Relaxed structures from a DFT study of SiHF3 adsorbed on Si-terminated tetragonal MoSi2(112)

They can include metastable forms and reference structures, such as a clean host or a free molecule. Learned potentials proposed many of the starting structures, and made any amorphous part.

A slab (F3HMo24Si61), relaxed in rev-vdW-DF2 with the first 48 atoms held:
89
Lattice="12.8556 0 0 -3.222 9.6417 0 0 0 27.5" pbc="T T F"
Si 3.178 3.18 6
Si 9.606 3.18 6
Si -0.039 6.394 6
Si 6.389 6.394 6
Si 3.172 9.608 6
Si 9.6 9.608 6
Si 5.609 2.397 6.673
Si 12.036 2.397 6.673
Si 2.392 5.611 6.673
Si 8.82 5.611 6.673
Si -0.825 8.825 6.673
Si 5.603 8.825 6.673
Mo 1.581 1.583 7.321
Mo 8.009 1.583 7.321
Mo 4.793 4.797 7.321
Mo 11.22 4.797 7.321
Mo 1.576 8.011 7.321
Mo 8.004 8.011 7.321
Si 3.982 0.769 7.968
Si 10.41 0.769 7.968
Si 0.765 3.983 7.968
Si 7.193 3.983 7.968
Si 3.977 7.197 7.968
Si 10.404 7.197 7.968
Si 3.196 3.199 8.641
Si 9.624 3.199 8.641
Si -0.02 6.413 8.641
Si 6.407 6.413 8.641
Si 3.191 9.627 8.641
Si 9.619 9.627 8.641
Mo 5.597 2.385 9.289
Mo 12.024 2.385 9.289
Mo 2.38 5.599 9.289
Mo 8.808 5.599 9.289
Mo -0.836 8.813 9.289
Mo 5.591 8.813 9.289
Si 1.57 1.571 9.937
Si 7.997 1.571 9.937
Si 4.781 4.785 9.937
Si 11.209 4.785 9.937
Si 1.564 7.999 9.937
Si 7.992 7.999 9.937
Si 4 0.787 10.609
Si 10.428 0.787 10.609
Si 0.784 4.001 10.609
Si 7.212 4.001 10.609
Si 3.995 7.215 10.609
Si 10.423 7.215 10.609
Mo 3.188 3.189 11.261
Mo 9.617 3.189 11.262
Mo -0.028 6.403 11.262
Mo 6.4 6.403 11.26
Mo 3.183 9.617 11.262
Mo 9.611 9.617 11.262
Si 5.607 2.405 11.848
Si 12.037 2.404 11.851
Si 2.392 5.618 11.851
Si 8.82 5.618 11.851
Si -0.824 8.831 11.851
Si 5.603 8.831 11.85
Si 1.592 1.571 12.731
Si 8.021 1.571 12.729
Si 4.802 4.783 12.733
Si 11.23 4.785 12.731
Si 1.586 7.998 12.73
Si 8.015 8 12.729
Mo 4.025 0.808 13.167
Mo 10.453 0.809 13.167
Mo 0.808 4.023 13.168
Mo 7.236 4.023 13.166
Mo -2.409 7.236 13.167
Mo 4.02 7.236 13.167
Si 3.223 3.15 13.859
Si 9.648 3.152 13.861
Si 0.006 6.366 13.859
Si 6.434 6.366 13.853
Si 3.217 9.575 13.86
Si 9.644 9.58 13.86
Si -0.609 2.306 14.328
Si 5.831 2.295 14.319
Si 2.611 5.513 14.328
Si 9.032 5.517 14.329
Si -0.612 8.732 14.328
Si 5.823 8.726 14.326
F 4.71 4.15 17.173
F 6.116 6.306 17.204
F 7.26 4.024 17.526
Si 5.955 4.864 17.846
H 5.758 4.972 19.296

A slab (F3HMo24Si61), relaxed in rev-vdW-DF2 with the first 48 atoms held:
89
Lattice="12.8556 0 0 -3.222 9.6417 0 0 0 27.5" pbc="T T F"
Si 3.178 3.18 6
Si 9.606 3.18 6
Si -0.039 6.394 6
Si 6.389 6.394 6
Si 3.172 9.608 6
Si 9.6 9.608 6
Si 5.609 2.397 6.673
Si 12.036 2.397 6.673
Si 2.392 5.611 6.673
Si 8.82 5.611 6.673
Si -0.825 8.825 6.673
Si 5.603 8.825 6.673
Mo 1.581 1.583 7.321
Mo 8.009 1.583 7.321
Mo 4.793 4.797 7.321
Mo 11.22 4.797 7.321
Mo 1.576 8.011 7.321
Mo 8.004 8.011 7.321
Si 3.982 0.769 7.968
Si 10.41 0.769 7.968
Si 0.765 3.983 7.968
Si 7.193 3.983 7.968
Si 3.977 7.197 7.968
Si 10.404 7.197 7.968
Si 3.196 3.199 8.641
Si 9.624 3.199 8.641
Si -0.02 6.413 8.641
Si 6.407 6.413 8.641
Si 3.191 9.627 8.641
Si 9.619 9.627 8.641
Mo 5.597 2.385 9.289
Mo 12.024 2.385 9.289
Mo 2.38 5.599 9.289
Mo 8.808 5.599 9.289
Mo -0.836 8.813 9.289
Mo 5.591 8.813 9.289
Si 1.57 1.571 9.937
Si 7.997 1.571 9.937
Si 4.781 4.785 9.937
Si 11.209 4.785 9.937
Si 1.564 7.999 9.937
Si 7.992 7.999 9.937
Si 4 0.787 10.609
Si 10.428 0.787 10.609
Si 0.784 4.001 10.609
Si 7.212 4.001 10.609
Si 3.995 7.215 10.609
Si 10.423 7.215 10.609
Mo 3.188 3.19 11.264
Mo 9.616 3.189 11.263
Mo -0.028 6.403 11.262
Mo 6.4 6.403 11.262
Mo 3.184 9.617 11.263
Mo 9.611 9.617 11.262
Si 5.606 2.406 11.844
Si 8.82 5.619 11.848
Si -0.825 8.832 11.85
Si 12.037 2.403 11.851
Si 2.393 5.616 11.851
Si 5.604 8.83 11.852
Si 1.592 1.572 12.732
Si 8.022 1.57 12.724
Si 4.802 4.786 12.735
Si 11.231 4.784 12.729
Si 1.585 7.998 12.728
Si 8.015 8.001 12.73
Mo 4.024 0.808 13.166
Mo 10.452 0.808 13.168
Mo 0.807 4.022 13.167
Mo 7.236 4.022 13.164
Mo -2.408 7.236 13.168
Mo 4.019 7.236 13.166
Si 9.647 3.148 13.863
Si 3.221 3.153 13.864
Si 0.003 6.367 13.86
Si 6.437 6.368 13.854
Si 3.215 9.572 13.862
Si 9.644 9.58 13.861
Si -0.609 2.306 14.328
Si 5.835 2.29 14.308
Si 2.589 5.528 14.33
Si 9.039 5.512 14.321
Si -0.614 8.735 14.326
Si 5.811 8.734 14.333
H 5.062 5.343 16.491
F 7.338 4.695 17.375
F 5.35 3.071 17.545
Si 5.763 4.605 17.55
F 5.399 5.199 18.974

A slab (F3HMo24Si61), relaxed in rev-vdW-DF2 with the first 48 atoms held:
89
Lattice="12.8556 0 0 -3.222 9.6417 0 0 0 27.5" pbc="T T F"
Si 3.178 3.18 6
Si 9.606 3.18 6
Si -0.039 6.394 6
Si 6.389 6.394 6
Si 3.172 9.608 6
Si 9.6 9.608 6
Si 5.609 2.397 6.673
Si 12.036 2.397 6.673
Si 2.392 5.611 6.673
Si 8.82 5.611 6.673
Si -0.825 8.825 6.673
Si 5.603 8.825 6.673
Mo 1.581 1.583 7.321
Mo 8.009 1.583 7.321
Mo 4.793 4.797 7.321
Mo 11.22 4.797 7.321
Mo 1.576 8.011 7.321
Mo 8.004 8.011 7.321
Si 3.982 0.769 7.968
Si 10.41 0.769 7.968
Si 0.765 3.983 7.968
Si 7.193 3.983 7.968
Si 3.977 7.197 7.968
Si 10.404 7.197 7.968
Si 3.196 3.199 8.641
Si 9.624 3.199 8.641
Si -0.02 6.413 8.641
Si 6.407 6.413 8.641
Si 3.191 9.627 8.641
Si 9.619 9.627 8.641
Mo 5.597 2.385 9.289
Mo 12.024 2.385 9.289
Mo 2.38 5.599 9.289
Mo 8.808 5.599 9.289
Mo -0.836 8.813 9.289
Mo 5.591 8.813 9.289
Si 1.57 1.571 9.937
Si 7.997 1.571 9.937
Si 4.781 4.785 9.937
Si 11.209 4.785 9.937
Si 1.564 7.999 9.937
Si 7.992 7.999 9.937
Si 4 0.787 10.609
Si 10.428 0.787 10.609
Si 0.784 4.001 10.609
Si 7.212 4.001 10.609
Si 3.995 7.215 10.609
Si 10.423 7.215 10.609
Mo 3.189 3.189 11.262
Mo 9.617 3.189 11.262
Mo -0.028 6.403 11.262
Mo 6.399 6.403 11.261
Mo 3.183 9.617 11.262
Mo 9.611 9.617 11.26
Si 8.819 5.619 11.848
Si 5.609 2.403 11.851
Si 12.036 2.404 11.85
Si 2.392 5.618 11.851
Si -0.824 8.832 11.851
Si 5.603 8.832 11.851
Si 1.593 1.572 12.73
Si 8.019 1.57 12.73
Si 4.803 4.785 12.731
Si 11.232 4.784 12.729
Si 1.586 7.999 12.731
Si 8.013 7.997 12.733
Mo 4.025 0.809 13.167
Mo 10.454 0.808 13.167
Mo 0.808 4.023 13.167
Mo 7.237 4.022 13.167
Mo -2.409 7.237 13.166
Mo 4.02 7.237 13.168
Si 9.651 3.147 13.86
Si 3.222 3.152 13.86
Si 0.004 6.365 13.861
Si 6.434 6.363 13.859
Si 3.217 9.579 13.859
Si 9.645 9.58 13.852
Si -0.599 2.298 14.326
Si 5.821 2.304 14.328
Si 2.603 5.519 14.328
Si 9.043 5.509 14.319
Si -0.611 8.73 14.328
Si 5.823 8.726 14.327
F 7.962 7.422 17.147
F 9.403 9.555 17.21
F -2.348 7.252 17.52
Si 9.214 8.11 17.837
H 9.005 8.207 19.286

A slab (F3HMo24Si61), relaxed in rev-vdW-DF2 with the first 48 atoms held:
89
Lattice="12.8556 0 0 -3.222 9.6417 0 0 0 27.5" pbc="T T F"
Si 3.178 3.18 6
Si 9.606 3.18 6
Si -0.039 6.394 6
Si 6.389 6.394 6
Si 3.172 9.608 6
Si 9.6 9.608 6
Si 5.609 2.397 6.673
Si 12.036 2.397 6.673
Si 2.392 5.611 6.673
Si 8.82 5.611 6.673
Si -0.825 8.825 6.673
Si 5.603 8.825 6.673
Mo 1.581 1.583 7.321
Mo 8.009 1.583 7.321
Mo 4.793 4.797 7.321
Mo 11.22 4.797 7.321
Mo 1.576 8.011 7.321
Mo 8.004 8.011 7.321
Si 3.982 0.769 7.968
Si 10.41 0.769 7.968
Si 0.765 3.983 7.968
Si 7.193 3.983 7.968
Si 3.977 7.197 7.968
Si 10.404 7.197 7.968
Si 3.196 3.199 8.641
Si 9.624 3.199 8.641
Si -0.02 6.413 8.641
Si 6.407 6.413 8.641
Si 3.191 9.627 8.641
Si 9.619 9.627 8.641
Mo 5.597 2.385 9.289
Mo 12.024 2.385 9.289
Mo 2.38 5.599 9.289
Mo 8.808 5.599 9.289
Mo -0.836 8.813 9.289
Mo 5.591 8.813 9.289
Si 1.57 1.571 9.937
Si 7.997 1.571 9.937
Si 4.781 4.785 9.937
Si 11.209 4.785 9.937
Si 1.564 7.999 9.937
Si 7.992 7.999 9.937
Si 4 0.787 10.609
Si 10.428 0.787 10.609
Si 0.784 4.001 10.609
Si 7.212 4.001 10.609
Si 3.995 7.215 10.609
Si 10.423 7.215 10.609
Mo 3.189 3.189 11.263
Mo 9.616 3.19 11.264
Mo -0.028 6.403 11.262
Mo 6.399 6.403 11.262
Mo 3.183 9.617 11.262
Mo 9.611 9.617 11.263
Si 12.034 2.407 11.844
Si 2.392 5.619 11.847
Si 5.603 8.832 11.85
Si 5.609 2.403 11.851
Si 8.821 5.616 11.851
Si -0.824 8.83 11.852
Si 1.594 1.57 12.724
Si 8.02 1.572 12.732
Si 4.804 4.784 12.729
Si 11.23 4.786 12.735
Si 1.587 8.001 12.729
Si 8.013 7.998 12.728
Mo 4.024 0.808 13.168
Mo 10.452 0.808 13.166
Mo 0.809 4.022 13.164
Mo 7.235 4.022 13.167
Mo -2.409 7.236 13.166
Mo 4.02 7.236 13.168
Si 3.219 3.148 13.863
Si 9.649 3.153 13.864
Si 0.009 6.368 13.854
Si 6.431 6.367 13.86
Si 3.216 9.58 13.861
Si 9.642 9.572 13.862
Si -0.591 2.289 14.307
Si 5.818 2.306 14.328
Si 2.611 5.512 14.32
Si 9.016 5.528 14.329
Si -0.616 8.733 14.333
Si 5.813 8.736 14.326
H -1.4 5.258 16.483
F 0.926 4.831 17.374
F -0.907 3.035 17.572
Si -0.635 4.601 17.552
F -1.052 5.181 18.968

A slab (F3HMo24Si61), relaxed in rev-vdW-DF2 with the first 48 atoms held:
89
Lattice="12.8556 0 0 -3.222 9.6417 0 0 0 27.5" pbc="T T F"
Si 3.178 3.18 6
Si 9.606 3.18 6
Si -0.039 6.394 6
Si 6.389 6.394 6
Si 3.172 9.608 6
Si 9.6 9.608 6
Si 5.609 2.397 6.673
Si 12.036 2.397 6.673
Si 2.392 5.611 6.673
Si 8.82 5.611 6.673
Si -0.825 8.825 6.673
Si 5.603 8.825 6.673
Mo 1.581 1.583 7.321
Mo 8.009 1.583 7.321
Mo 4.793 4.797 7.321
Mo 11.22 4.797 7.321
Mo 1.576 8.011 7.321
Mo 8.004 8.011 7.321
Si 3.982 0.769 7.968
Si 10.41 0.769 7.968
Si 0.765 3.983 7.968
Si 7.193 3.983 7.968
Si 3.977 7.197 7.968
Si 10.404 7.197 7.968
Si 3.196 3.199 8.641
Si 9.624 3.199 8.641
Si -0.02 6.413 8.641
Si 6.407 6.413 8.641
Si 3.191 9.627 8.641
Si 9.619 9.627 8.641
Mo 5.597 2.385 9.289
Mo 12.024 2.385 9.289
Mo 2.38 5.599 9.289
Mo 8.808 5.599 9.289
Mo -0.836 8.813 9.289
Mo 5.591 8.813 9.289
Si 1.57 1.571 9.937
Si 7.997 1.571 9.937
Si 4.781 4.785 9.937
Si 11.209 4.785 9.937
Si 1.564 7.999 9.937
Si 7.992 7.999 9.937
Si 4 0.787 10.609
Si 10.428 0.787 10.609
Si 0.784 4.001 10.609
Si 7.212 4.001 10.609
Si 3.995 7.215 10.609
Si 10.423 7.215 10.609
Mo 3.188 3.189 11.261
Mo 9.616 3.19 11.262
Mo -0.028 6.404 11.262
Mo 6.4 6.403 11.26
Mo 3.183 9.617 11.262
Mo 9.611 9.617 11.262
Si 5.608 2.404 11.849
Si 2.392 5.618 11.85
Si 5.603 8.832 11.85
Si 12.036 2.405 11.85
Si 8.82 5.617 11.853
Si -0.824 8.831 11.851
Si 1.592 1.571 12.731
Si 8.02 1.571 12.729
Si 4.802 4.783 12.732
Si 11.23 4.786 12.733
Si 1.586 7.998 12.731
Si 8.016 8 12.729
Mo 4.026 0.809 13.167
Mo 10.453 0.809 13.167
Mo 0.809 4.023 13.167
Mo 7.235 4.023 13.167
Mo -2.409 7.237 13.167
Mo 4.02 7.236 13.166
Si 3.223 3.149 13.859
Si 9.649 3.153 13.86
Si 0.005 6.365 13.86
Si 6.433 6.367 13.853
Si 3.218 9.576 13.86
Si 9.644 9.579 13.861
Si -0.607 2.305 14.326
Si 5.826 2.297 14.323
Si 2.612 5.513 14.324
Si 9.029 5.522 14.333
Si -0.613 8.732 14.327
Si 5.822 8.727 14.326
F 4.566 4.212 17.149
F 6.101 6.272 17.175
H 7.062 3.955 17.395
Si 5.916 4.8 17.742
F 5.749 4.904 19.315
